Relaxed structures from a DFT study of interstitial Si at the C core of the basal 90° Shockley partial in SiC (P63mc)

They can include metastable forms and reference structures, such as a clean host or a free molecule. Learned potentials proposed many of the starting structures, and made any amorphous part.

The defect in the dipole's cell (C448Si449, charge -1, net moment 1 μB), relaxed in r2SCAN:
897
Lattice="19.5527 -20.1928 -1.5565 17.7566 20.1928 1.5522 0 0 12.3107" pbc="T T T"
Si 8.964 -2.345 -0.129
C 17.575 -17.963 -0.013
Si 19.37 -17.342 -0.006
C 19.455 -15.447 -0.009
Si 15.94 -14.792 -0.011
Si 21.247 -14.824 -0.009
C 15.97 -12.901 -0.011
C 21.283 -12.919 -0.013
Si 14.206 -12.27 -0.011
Si 19.512 -12.286 -0.012
Si 24.856 -12.313 -0.018
C 14.203 -10.397 -0.011
C 19.518 -10.393 -0.013
C 24.866 -10.397 -0.015
Si 12.427 -9.786 -0.01
Si 17.74 -9.761 -0.012
Si 23.083 -9.756 -0.014
Si 28.432 -9.758 -0.017
C 12.408 -7.913 -0.014
C 17.716 -7.869 -0.013
C 23.073 -7.844 -0.013
C 28.438 -7.828 -0.011
Si 8.876 -7.348 -0.015
Si 14.165 -7.274 -0.011
Si 19.485 -7.239 -0.013
Si 24.855 -7.198 -0.011
Si 30.23 -7.203 -0.019
C 8.877 -5.494 -0.028
C 14.123 -5.397 -0.012
C 19.432 -5.349 -0.015
C 24.825 -5.286 -0.007
C 30.254 -5.286 -0.022
Si 10.631 -4.873 -0.009
Si 5.392 -4.826 -0.006
Si 15.867 -4.742 -0.013
Si 21.198 -4.706 -0.015
Si 32.073 -4.687 -0.012
Si 26.614 -4.618 0.028
C 10.641 -3.04 -0.01
C 5.457 -2.949 -0.001
C 15.77 -2.852 -0.013
C 21.086 -2.812 -0.02
C 32.153 -2.782 -0.016
Si 3.756 -2.248 0.016
Si 13.982 -2.248 -0.012
Si 19.267 -2.197 -0.019
Si 24.64 -2.118 0.007
Si 30.368 -2.106 -0.03
C 13.802 -0.358 -0.008
C 3.954 -0.349 0.04
C 19.072 -0.312 -0.023
C 35.988 -0.303 -0.006
C 26.56 -2.684 0.088
Si 5.777 0.26 0.072
Si 27.17 0.536 0.367
Si 9.432 0.277 1.005
Si 25.08 0.532 1.399
C 9.031 2.149 1.394
C 20.23 -17.981 1.536
C 22.123 -15.466 1.531
C 16.806 -15.429 1.527
Si 23.928 -14.853 1.525
Si 18.586 -14.807 1.528
C 13.327 -12.88 1.529
C 18.622 -12.909 1.526
C 23.955 -12.937 1.523
Si 16.856 -12.277 1.526
Si 22.18 -12.295 1.525
C 11.55 -10.411 1.531
C 16.857 -10.393 1.526
C 22.19 -10.393 1.525
C 27.54 -10.404 1.521
Si 9.772 -9.814 1.529
Si 15.081 -9.769 1.528
Si 20.407 -9.76 1.526
Si 25.76 -9.754 1.523
C 9.764 -7.954 1.52
C 15.057 -7.885 1.528
C 20.387 -7.86 1.526
C 25.759 -7.83 1.527
Si 11.524 -7.321 1.53
Si 16.818 -7.251 1.527
Si 22.164 -7.226 1.526
Si 27.545 -7.187 1.532
C 6.253 -5.476 1.524
C 11.502 -5.463 1.533
C 16.767 -5.367 1.526
C 22.115 -5.331 1.526
C 27.552 -5.267 1.544
Si 8.02 -4.858 1.5
Si 13.231 -4.775 1.527
Si 18.522 -4.724 1.525
Si 23.888 -4.676 1.529
Si 29.379 -4.654 1.531
C 8.066 -2.976 1.458
C 13.157 -2.884 1.529
C 18.415 -2.832 1.522
C 23.774 -2.782 1.531
C 29.448 -2.758 1.532
Si 6.327 -2.363 1.539
Si 11.374 -2.3 1.526
Si 16.615 -2.212 1.524
Si 21.937 -2.176 1.525
Si 33.107 -2.172 1.528
C 11.15 -0.406 1.533
C 1.307 -0.319 1.55
C 16.435 -0.326 1.52
C 21.697 -0.295 1.522
C 33.349 -0.279 1.501
Si 14.635 0.299 1.523
Si 19.9 0.327 1.527
Si 35.151 0.337 1.526
Si 29.922 0.396 1.524
C 14.416 2.193 1.514
C 19.732 2.219 1.53
C 24.914 2.383 1.548
Si 5.194 2.814 1.546
Si 10.797 2.799 1.491
Si 16.176 2.832 1.523
Si 21.475 2.862 1.533
Si 31.857 2.896 1.544
C 5.251 4.715 1.533
C 10.715 4.694 1.517
C 16.084 4.722 1.53
C 21.402 4.745 1.541
C 31.921 4.782 1.543
Si 7.069 5.295 1.523
Si 12.49 5.338 1.527
Si 17.85 5.358 1.534
Si 23.151 5.398 1.55
Si 28.429 5.458 1.549
C 7.084 7.227 1.532
C 12.455 7.245 1.534
C 17.804 7.252 1.539
C 23.12 7.275 1.549
C 28.428 7.321 1.545
Si 10.66 7.862 1.531
Si 16.02 7.876 1.537
Si 21.343 7.882 1.545
C 10.659 9.78 1.538
C 16.007 9.769 1.541
C 21.326 9.757 1.546
C 26.642 9.768 1.545
Si 14.229 10.409 1.539
Si 19.555 10.391 1.545
Si 24.867 10.374 1.546
C 24.864 12.238 1.545
C 14.246 12.313 1.545
C 19.563 12.28 1.548
Si 16.033 12.931 1.547
Si 21.339 12.889 1.549
C 2.861 -2.881 1.55
Si 27.657 -2.093 1.605
C 6.545 -0.488 1.566
Si 3.113 0.298 1.565
C 3.353 2.195 1.554
C 30.082 2.289 1.558
Si 26.665 2.989 1.6
C 26.668 4.844 1.574
Si 26.652 7.91 1.551
C 16.083 14.823 1.551
C 21.373 14.767 1.553
Si 17.878 15.447 1.554
C 17.983 17.342 1.56
Si 16.24 17.995 1.554
C 28.152 -0.239 1.737
C 7.978 -0.283 1.896
C 8.878 -5.513 3.038
Si 24.681 -2.122 3.04
C 13.804 -0.343 3.05
C 24.412 -0.239 2.996
C 30.813 -0.248 3.014
Si 11.993 0.273 3.039
Si 22.557 0.357 3.042
C 6.098 2.17 3.047
C 11.731 2.172 3.037
Si 8.021 2.65 2.998
C 7.989 4.613 3.041
C 17.571 -17.962 3.066
Si 19.367 -17.341 3.07
C 19.453 -15.446 3.067
Si 15.95 -14.778 3.067
Si 21.245 -14.824 3.066
C 15.976 -12.893 3.067
C 21.282 -12.919 3.064
Si 14.208 -12.272 3.069
Si 19.511 -12.286 3.065
Si 24.86 -12.315 3.057
C 14.204 -10.399 3.068
C 19.518 -10.393 3.065
C 24.868 -10.399 3.062
Si 12.429 -9.788 3.07
Si 17.739 -9.763 3.066
Si 23.084 -9.757 3.064
Si 28.432 -9.757 3.062
C 12.411 -7.919 3.069
C 17.715 -7.87 3.066
C 23.074 -7.845 3.065
C 28.438 -7.827 3.072
Si 8.88 -7.36 3.053
Si 14.164 -7.271 3.066
Si 19.484 -7.24 3.065
Si 24.855 -7.199 3.065
Si 30.23 -7.203 3.074
C 14.123 -5.392 3.065
C 19.43 -5.35 3.065
C 24.828 -5.289 3.065
C 30.256 -5.286 3.083
Si 5.385 -4.872 3.066
Si 10.617 -4.841 3.064
Si 15.867 -4.739 3.064
Si 21.195 -4.708 3.065
Si 32.08 -4.695 3.074
Si 26.617 -4.621 3.073
C 5.448 -3.017 3.061
C 10.584 -2.964 3.065
C 15.773 -2.848 3.062
C 21.079 -2.816 3.063
C 32.173 -2.801 3.079
C 26.568 -2.689 3.076
Si 8.811 -2.442 3.09
Si 3.766 -2.261 3.089
Si 13.986 -2.231 3.061
Si 19.263 -2.199 3.064
Si 30.406 -2.11 3.069
C 3.926 -0.362 3.099
C 19.055 -0.315 3.06
C 35.985 -0.302 3.078
Si 0.491 0.318 3.098
Si 5.717 0.279 3.054
Si 17.259 0.315 3.065
Si 32.557 0.363 3.052
C 17.082 2.209 3.065
C 22.359 2.243 3.075
C 32.708 2.257 3.077
C 27.528 2.376 3.147
Si 2.495 2.826 3.097
Si 13.499 2.817 3.056
Si 18.834 2.844 3.068
Si 24.074 2.926 3.098
Si 34.484 2.873 3.077
Si 29.277 2.999 3.092
C 13.409 4.712 3.065
C 18.75 4.73 3.074
C 24.035 4.795 3.099
C 29.302 4.851 3.083
Si 9.78 5.294 3.057
Si 15.179 5.352 3.071
Si 20.507 5.37 3.078
Si 25.786 5.441 3.108
Si 31.072 5.439 3.082
C 9.766 7.222 3.069
C 15.135 7.252 3.076
C 20.466 7.257 3.082
C 25.771 7.305 3.094
Si 7.983 7.865 3.07
Si 13.345 7.877 3.074
Si 18.687 7.876 3.079
Si 23.995 7.896 3.088
Si 29.312 7.92 3.085
C 13.335 9.78 3.079
C 18.669 9.761 3.082
C 23.981 9.759 3.084
Si 11.553 10.425 3.078
Si 16.897 10.4 3.081
Si 22.209 10.381 3.085
C 11.564 12.349 3.083
C 16.91 12.297 3.085
C 22.211 12.258 3.087
Si 18.691 12.913 3.087
Si 23.99 12.854 3.082
Si 13.361 12.954 3.083
C 18.738 14.801 3.091
C 13.403 14.854 3.085
Si 20.523 15.418 3.094
Si 15.212 15.468 3.089
C 15.315 17.366 3.092
Si 18.89 17.977 3.1
C 8.424 -0.624 3.244
Si 27.874 0.564 3.441
Si 9.46 0.192 4.492
Si 29.966 0.542 4.472
C 9.009 2.087 4.543
C 20.23 -17.979 4.606
C 22.123 -15.464 4.602
C 16.803 -15.431 4.606
Si 23.927 -14.851 4.596
Si 18.584 -14.807 4.606
C 13.324 -12.887 4.608
C 18.621 -12.91 4.605
C 23.955 -12.936 4.595
Si 16.856 -12.277 4.606
Si 22.18 -12.295 4.601
C 11.55 -10.411 4.608
C 16.856 -10.392 4.606
C 22.189 -10.392 4.602
C 27.539 -10.406 4.597
Si 9.772 -9.814 4.607
Si 15.08 -9.767 4.606
Si 20.407 -9.759 4.604
Si 25.76 -9.753 4.601
C 9.762 -7.954 4.6
C 15.056 -7.882 4.606
C 20.389 -7.858 4.604
C 25.758 -7.828 4.605
Si 11.519 -7.313 4.604
Si 16.817 -7.249 4.605
Si 22.166 -7.223 4.604
Si 27.54 -7.177 4.611
C 6.229 -5.515 4.616
C 11.497 -5.449 4.6
C 16.765 -5.365 4.604
C 22.122 -5.325 4.603
C 27.529 -5.243 4.623
Si 8.016 -4.974 4.603
Si 13.23 -4.769 4.601
Si 18.52 -4.723 4.604
Si 23.899 -4.669 4.603
Si 29.333 -4.603 4.608
C 8.041 -3.18 4.594
C 2.874 -2.881 4.633
C 13.162 -2.881 4.598
C 18.409 -2.831 4.603
C 23.807 -2.767 4.594
C 29.33 -2.629 4.604
Si 6.315 -2.543 4.634
Si 11.388 -2.283 4.595
Si 16.608 -2.211 4.604
Si 21.949 -2.174 4.596
Si 33.119 -2.173 4.61
C 11.245 -0.389 4.573
C 1.348 -0.321 4.643
C 16.417 -0.325 4.606
C 21.697 -0.295 4.572
C 33.35 -0.28 4.607
Si 14.61 0.3 4.606
Si 19.897 0.327 4.591
Si 35.15 0.338 4.618
Si 25.12 0.384 4.595
C 3.38 2.182 4.635
C 14.415 2.196 4.602
C 19.727 2.219 4.606
C 24.961 2.281 4.629
C 30.14 2.391 4.62
Si 5.232 2.769 4.631
Si 10.786 2.78 4.579
Si 16.175 2.831 4.606
Si 21.468 2.862 4.611
Si 31.891 2.939 4.617
C 5.268 4.685 4.618
C 10.708 4.681 4.597
C 16.086 4.722 4.611
C 21.399 4.746 4.617
C 26.666 4.83 4.649
C 31.941 4.811 4.619
Si 7.083 5.278 4.588
Si 12.489 5.333 4.604
Si 17.851 5.358 4.614
Si 23.145 5.411 4.626
Si 28.428 5.447 4.632
C 7.087 7.218 4.603
C 12.453 7.243 4.611
C 17.805 7.252 4.618
C 23.116 7.282 4.626
C 28.428 7.314 4.626
Si 10.661 7.863 4.609
Si 16.021 7.877 4.617
Si 21.34 7.882 4.622
Si 26.653 7.909 4.63
C 10.659 9.781 4.616
C 16.007 9.77 4.62
C 21.323 9.755 4.621
C 26.644 9.767 4.623
Si 14.23 10.411 4.619
Si 19.552 10.388 4.622
Si 24.866 10.371 4.623
C 24.862 12.235 4.621
C 14.245 12.316 4.622
C 19.558 12.273 4.625
Si 16.034 12.931 4.624
Si 21.332 12.877 4.627
C 21.363 14.749 4.63
C 16.084 14.824 4.628
Si 17.88 15.448 4.632
C 17.987 17.345 4.639
Si 16.241 17.995 4.633
Si 27.377 -2.065 4.671
Si 7.054 -0.47 4.703
Si 3.183 0.287 4.669
Si 26.671 2.971 4.674
C 26.893 -0.234 4.796
C 8.686 -0.58 5.918
C 17.575 -17.963 6.14
Si 19.369 -17.341 6.143
C 19.454 -15.446 6.143
Si 15.94 -14.792 6.144
Si 21.246 -14.823 6.141
C 15.969 -12.901 6.144
C 21.283 -12.918 6.141
Si 14.206 -12.27 6.145
Si 19.512 -12.286 6.142
Si 24.855 -12.31 6.133
C 14.202 -10.397 6.144
C 19.518 -10.392 6.142
C 24.865 -10.396 6.139
Si 12.426 -9.785 6.147
Si 17.74 -9.761 6.143
Si 23.083 -9.755 6.141
Si 28.432 -9.759 6.137
C 12.405 -7.911 6.146
C 17.716 -7.868 6.143
C 23.073 -7.843 6.143
C 28.438 -7.829 6.144
Si 8.883 -7.377 6.149
Si 14.162 -7.268 6.144
Si 19.485 -7.238 6.142
Si 24.855 -7.198 6.144
Si 30.23 -7.203 6.137
C 8.887 -5.543 6.146
C 14.117 -5.389 6.143
C 19.432 -5.348 6.142
C 24.825 -5.285 6.148
C 30.254 -5.286 6.133
Si 10.617 -4.841 6.136
Si 15.863 -4.738 6.142
Si 21.197 -4.706 6.141
Si 32.074 -4.687 6.144
C 10.591 -2.974 6.126
C 15.763 -2.847 6.143
C 21.084 -2.811 6.137
C 32.153 -2.782 6.139
Si 8.833 -2.409 6.078
Si 13.972 -2.233 6.143
Si 19.264 -2.196 6.14
Si 30.368 -2.106 6.125
C 19.062 -0.311 6.141
C 24.235 -0.263 6.099
C 35.999 -0.303 6.149
C 30.634 -0.215 6.078
Si 11.968 0.267 6.149
Si 17.248 0.314 6.149
Si 22.492 0.348 6.122
Si 32.489 0.373 6.124
C 11.719 2.164 6.131
C 17.078 2.207 6.149
C 22.35 2.243 6.145
Si 8.01 2.692 6.103
Si 13.488 2.811 6.142
Si 18.833 2.841 6.149
C 7.984 4.634 6.122
C 13.402 4.707 6.146
Si 9.778 5.294 6.136
Si 15.175 5.348 6.15
C 9.766 7.221 6.147
Si 7.982 7.864 6.143
Si 5.379 -4.878 6.173
Si 26.614 -4.618 6.184
C 5.439 -3.019 6.2
C 26.56 -2.684 6.244
Si 3.776 -2.257 6.182
Si 24.64 -2.117 6.163
C 4.033 -0.36 6.233
C 13.776 -0.347 6.151
Si 0.491 0.32 6.166
C 6.119 2.171 6.212
C 32.695 2.259 6.155
C 27.517 2.352 6.225
Si 2.493 2.829 6.164
Si 24.069 2.93 6.151
Si 29.269 2.947 6.175
Si 34.479 2.87 6.157
C 18.749 4.728 6.154
C 24.032 4.798 6.158
C 29.295 4.82 6.169
Si 20.507 5.368 6.158
Si 25.786 5.438 6.181
Si 31.065 5.427 6.16
C 15.133 7.249 6.154
C 20.466 7.255 6.161
C 25.771 7.303 6.171
Si 13.343 7.872 6.153
Si 18.686 7.874 6.159
Si 23.995 7.894 6.166
Si 29.312 7.921 6.162
C 13.336 9.775 6.157
C 18.669 9.758 6.161
C 23.981 9.756 6.163
Si 11.555 10.42 6.156
Si 16.896 10.399 6.16
Si 22.204 10.371 6.163
C 22.2 12.242 6.166
C 11.57 12.337 6.161
C 16.91 12.296 6.163
Si 23.975 12.828 6.165
Si 18.69 12.912 6.165
Si 13.364 12.951 6.164
C 13.409 14.85 6.168
C 18.739 14.801 6.17
Si 20.527 15.414 6.174
Si 15.216 15.467 6.168
C 15.322 17.364 6.172
Si 18.902 17.976 6.181
Si 5.921 0.262 6.425
Si 27.17 0.536 6.522
Si 9.243 0.184 7.47
C 8.021 -3.087 7.617
Si 25.081 0.532 7.554
C 8.966 2.098 7.62
C 20.223 -17.978 7.686
Si 22.037 -17.36 7.687
C 22.119 -15.46 7.683
C 16.806 -15.429 7.682
Si 18.586 -14.806 7.682
Si 23.92 -14.839 7.677
C 13.327 -12.881 7.684
C 18.622 -12.909 7.681
C 23.952 -12.928 7.676
Si 16.856 -12.277 7.682
Si 22.178 -12.292 7.679
C 11.55 -10.412 7.687
C 16.857 -10.393 7.681
C 22.188 -10.39 7.68
C 27.539 -10.405 7.675
Si 9.773 -9.815 7.692
Si 15.081 -9.768 7.682
Si 20.406 -9.759 7.681
Si 25.759 -9.753 7.678
C 9.764 -7.957 7.692
C 15.057 -7.885 7.68
C 20.387 -7.859 7.681
C 25.759 -7.83 7.682
Si 11.518 -7.308 7.685
Si 16.818 -7.25 7.681
Si 22.163 -7.225 7.681
Si 27.545 -7.187 7.687
C 6.237 -5.503 7.704
C 11.489 -5.44 7.683
C 16.765 -5.365 7.68
C 22.115 -5.33 7.681
C 27.552 -5.267 7.699
Si 8.004 -4.915 7.661
Si 13.223 -4.766 7.68
Si 18.52 -4.722 7.68
Si 23.888 -4.676 7.685
Si 29.378 -4.655 7.686
C 2.862 -2.883 7.71
C 13.138 -2.876 7.679
C 18.408 -2.83 7.679
C 23.774 -2.782 7.686
C 29.448 -2.758 7.687
Si 6.335 -2.385 7.724
Si 11.351 -2.276 7.664
Si 16.603 -2.21 7.682
Si 21.937 -2.176 7.681
Si 33.107 -2.172 7.682
C 11.089 -0.391 7.671
C 1.322 -0.32 7.709
C 16.395 -0.325 7.692
C 21.697 -0.294 7.678
C 33.348 -0.279 7.654
Si 3.135 0.298 7.721
Si 14.571 0.293 7.704
Si 19.898 0.328 7.684
Si 35.149 0.338 7.676
Si 29.922 0.396 7.678
C 3.353 2.195 7.706
C 14.398 2.188 7.69
C 19.732 2.219 7.687
C 30.082 2.289 7.713
C 24.915 2.383 7.703
Si 5.19 2.812 7.706
Si 10.754 2.757 7.665
Si 16.165 2.826 7.688
Si 21.475 2.862 7.689
Si 31.857 2.896 7.699
C 5.25 4.714 7.698
C 10.695 4.667 7.678
C 16.079 4.717 7.69
C 21.402 4.745 7.697
C 26.668 4.843 7.729
C 31.921 4.782 7.699
Si 7.065 5.304 7.659
Si 12.476 5.322 7.684
Si 17.846 5.355 7.693
Si 23.151 5.398 7.706
Si 28.429 5.457 7.704
C 7.082 7.232 7.678
C 12.448 7.234 7.689
C 17.802 7.249 7.697
C 23.12 7.274 7.705
C 28.428 7.32 7.7
Si 10.658 7.86 7.689
Si 16.018 7.873 7.695
Si 21.342 7.878 7.701
Si 26.653 7.91 7.708
C 10.658 9.778 7.694
C 16.006 9.766 7.699
C 21.323 9.751 7.702
C 26.644 9.768 7.703
Si 14.229 10.407 7.698
Si 19.552 10.386 7.701
Si 24.865 10.367 7.704
C 24.861 12.228 7.705
C 14.246 12.312 7.702
C 19.556 12.271 7.704
Si 16.034 12.93 7.703
Si 21.331 12.873 7.705
C 21.359 14.744 7.712
C 16.085 14.823 7.707
Si 17.881 15.446 7.71
C 17.989 17.342 7.715
Si 16.245 17.994 7.709
Si 27.657 -2.093 7.76
Si 26.665 2.989 7.755
C 28.152 -0.239 7.892
C 6.699 -0.556 8.034
C 8.2 -0.548 8.76
Si 8.768 -2.364 9.126
Si 7.931 2.73 9.143
C 17.57 -17.962 9.221
Si 19.365 -17.34 9.224
C 19.451 -15.445 9.222
Si 15.951 -14.779 9.222
Si 21.242 -14.821 9.221
C 15.976 -12.893 9.222
C 21.281 -12.917 9.219
Si 14.208 -12.272 9.224
Si 19.511 -12.285 9.221
Si 24.854 -12.305 9.213
C 14.204 -10.398 9.223
C 19.517 -10.392 9.221
C 24.865 -10.393 9.217
Si 12.428 -9.787 9.223
Si 17.738 -9.762 9.221
Si 23.082 -9.754 9.219
Si 28.431 -9.759 9.218
C 12.41 -7.916 9.219
C 17.715 -7.869 9.22
C 23.073 -7.843 9.22
C 28.438 -7.828 9.227
Si 8.877 -7.349 9.225
Si 14.165 -7.273 9.217
Si 19.484 -7.239 9.22
Si 24.855 -7.199 9.221
Si 30.23 -7.204 9.229
C 8.867 -5.494 9.216
C 14.121 -5.396 9.213
C 19.43 -5.35 9.219
C 24.828 -5.289 9.221
C 30.255 -5.287 9.238
Si 5.39 -4.837 9.244
Si 10.599 -4.82 9.212
Si 15.863 -4.739 9.218
Si 21.195 -4.708 9.22
Si 32.08 -4.695 9.229
Si 26.617 -4.621 9.228
C 10.549 -2.926 9.209
C 15.76 -2.846 9.217
C 21.078 -2.816 9.218
C 32.173 -2.801 9.234
C 26.569 -2.689 9.231
Si 13.963 -2.238 9.219
Si 19.26 -2.198 9.218
Si 24.681 -2.122 9.195
Si 30.406 -2.11 9.224
C 19.051 -0.314 9.214
C 35.977 -0.301 9.227
C 24.414 -0.239 9.15
C 30.813 -0.248 9.169
Si 0.477 0.321 9.243
Si 17.251 0.314 9.219
Si 22.559 0.358 9.196
Si 32.556 0.363 9.206
C 6.054 2.136 9.237
C 11.67 2.129 9.223
C 17.082 2.207 9.221
C 22.361 2.243 9.229
C 32.708 2.257 9.231
Si 13.459 2.788 9.226
Si 18.834 2.843 9.223
Si 34.484 2.873 9.231
Si 29.278 2.999 9.248
C 7.953 4.653 9.186
C 13.384 4.688 9.225
C 18.749 4.729 9.23
C 29.302 4.851 9.239
Si 9.761 5.283 9.213
Si 15.163 5.338 9.229
Si 20.506 5.369 9.235
Si 31.072 5.438 9.238
C 9.761 7.215 9.225
C 15.126 7.242 9.232
C 20.465 7.256 9.239
Si 7.979 7.865 9.222
Si 13.336 7.864 9.232
Si 18.686 7.874 9.236
Si 23.995 7.894 9.245
Si 29.312 7.919 9.24
C 13.332 9.772 9.235
C 18.669 9.759 9.239
C 23.981 9.757 9.243
Si 11.552 10.423 9.234
Si 16.896 10.399 9.238
Si 22.206 10.375 9.242
C 22.205 12.248 9.244
C 11.564 12.347 9.238
C 16.91 12.295 9.241
Si 23.981 12.837 9.247
Si 18.69 12.912 9.243
Si 13.361 12.954 9.239
C 18.737 14.8 9.249
C 13.402 14.853 9.241
Si 15.212 15.468 9.244
C 15.314 17.365 9.244
C 5.46 -2.963 9.266
Si 3.758 -2.259 9.251
C 3.929 -0.356 9.274
C 13.696 -0.356 9.252
Si 11.811 0.226 9.271
C 27.528 2.376 9.302
Si 24.075 2.926 9.253
C 24.035 4.796 9.255
Si 25.786 5.441 9.263
C 25.772 7.305 9.25
Si 20.522 15.415 9.251
Si 18.894 17.976 9.256
Si 5.72 0.236 9.35
Si 27.875 0.564 9.597
Si 8.282 0.219 10.483
Si 29.966 0.542 10.627
C 11.496 -5.449 10.744
Si 8.006 -4.865 10.75
C 8.034 -3.004 10.722
C 23.808 -2.767 10.749
Si 21.95 -2.174 10.75
C 21.701 -0.295 10.724
Si 19.902 0.327 10.741
C 8.78 2.093 10.669
Si 10.683 2.687 10.739
Si 7.061 5.304 10.746
C 20.224 -17.978 10.764
Si 22.036 -17.358 10.77
C 22.119 -15.46 10.76
C 16.804 -15.432 10.762
Si 18.585 -14.808 10.763
Si 23.921 -14.839 10.754
C 13.323 -12.887 10.763
C 18.622 -12.91 10.761
C 23.953 -12.928 10.751
Si 16.856 -12.277 10.762
Si 22.178 -12.292 10.757
C 11.549 -10.408 10.762
C 16.857 -10.393 10.761
C 22.188 -10.39 10.758
C 27.538 -10.407 10.754
Si 9.771 -9.809 10.765
Si 15.081 -9.768 10.761
Si 20.406 -9.758 10.759
Si 25.759 -9.752 10.757
C 9.762 -7.947 10.761
C 15.056 -7.884 10.759
C 20.389 -7.857 10.759
C 25.757 -7.828 10.761
Si 11.521 -7.314 10.753
Si 16.818 -7.25 10.758
Si 22.166 -7.222 10.759
Si 27.54 -7.177 10.766
C 6.246 -5.478 10.773
C 16.765 -5.366 10.757
C 22.122 -5.325 10.758
C 27.529 -5.243 10.778
Si 13.237 -4.789 10.755
Si 18.52 -4.723 10.758
Si 23.9 -4.67 10.758
Si 29.333 -4.603 10.763
C 2.858 -2.878 10.786
C 13.174 -2.91 10.754
C 18.407 -2.831 10.756
C 29.331 -2.629 10.759
Si 11.404 -2.358 10.766
Si 6.344 -2.301 10.797
Si 16.605 -2.213 10.756
Si 33.117 -2.173 10.765
Si 27.377 -2.065 10.826
C 1.311 -0.319 10.789
C 16.411 -0.327 10.754
C 33.347 -0.28 10.762
Si 3.116 0.298 10.81
Si 14.597 0.292 10.757
Si 35.145 0.339 10.772
Si 25.121 0.384 10.751
C 3.351 2.192 10.788
C 14.411 2.186 10.753
C 19.731 2.219 10.759
C 24.962 2.281 10.784
C 30.141 2.391 10.776
Si 5.191 2.798 10.784
Si 16.172 2.827 10.758
Si 21.47 2.862 10.765
Si 31.892 2.938 10.773
Si 26.671 2.971 10.829
C 10.659 4.626 10.756
C 5.251 4.703 10.77
C 16.081 4.717 10.764
C 21.4 4.746 10.773
C 26.666 4.83 10.805
C 31.941 4.811 10.775
Si 12.457 5.3 10.761
Si 17.847 5.356 10.769
Si 23.145 5.411 10.782
Si 28.429 5.446 10.788
C 7.08 7.231 10.759
C 12.439 7.222 10.767
C 17.803 7.25 10.774
C 23.116 7.282 10.782
C 28.428 7.314 10.781
Si 10.654 7.86 10.764
Si 16.017 7.872 10.771
Si 21.341 7.883 10.779
Si 26.653 7.909 10.787
C 10.657 9.778 10.771
C 16.006 9.767 10.774
C 21.324 9.756 10.781
C 26.643 9.766 10.782
Si 14.229 10.408 10.773
Si 19.554 10.391 10.778
Si 24.867 10.372 10.782
C 24.863 12.235 10.784
C 14.245 12.314 10.777
C 19.561 12.278 10.782
Si 16.033 12.931 10.779
Si 21.337 12.886 10.783
C 16.082 14.824 10.783
C 21.37 14.762 10.789
Si 17.878 15.448 10.786
C 17.981 17.345 10.791
Si 16.236 17.995 10.786
C 11.046 -0.522 10.912
C 6.537 -0.402 10.882
C 26.894 -0.234 10.951
C 9.539 -0.527 11.579
C 30.635 -0.215 12.234
C 24.235 -0.264 12.254
Si 12.004 0.227 12.32
Si 0.474 0.322 12.323
Si 17.264 0.314 12.29
Si 22.493 0.348 12.276
Si 32.489 0.373 12.28
C 11.708 2.129 12.267
C 6.077 2.155 12.331
C 17.085 2.207 12.296
C 22.351 2.242 12.3
C 32.696 2.258 12.311
Si 7.948 2.739 12.251
Si 13.482 2.802 12.282
Si 18.837 2.842 12.3
Si 24.069 2.93 12.306
Si 29.269 2.947 12.33
Si 34.48 2.869 12.314
C 7.96 4.658 12.283
C 13.394 4.698 12.297
C 18.751 4.729 12.307
C 24.032 4.797 12.313
C 29.295 4.82 12.325
Si 9.766 5.292 12.294
Si 15.17 5.344 12.301
Si 20.508 5.369 12.312
Si 25.785 5.438 12.337
Si 31.065 5.428 12.316
C 9.762 7.22 12.301
C 15.129 7.246 12.308
C 20.466 7.256 12.316
C 25.77 7.303 12.326
Si 7.979 7.864 12.303
Si 13.339 7.868 12.304
Si 18.686 7.876 12.313
Si 23.994 7.895 12.322
Si 29.311 7.922 12.317
C 13.334 9.772 12.309
C 18.67 9.762 12.316
C 23.981 9.758 12.32
Si 11.554 10.419 12.31
Si 16.897 10.4 12.314
Si 22.208 10.381 12.319
C 11.57 12.336 12.316
C 16.911 12.297 12.318
C 22.21 12.258 12.321
Si 18.691 12.914 12.32
Si 23.986 12.855 12.321
Si 13.363 12.951 12.318
C 13.408 14.85 12.322
C 18.737 14.802 12.325
Si 20.522 15.42 12.328
Si 15.214 15.467 12.323
C 15.319 17.364 12.326
Si 18.887 17.976 12.334
C 27.517 2.352 12.381
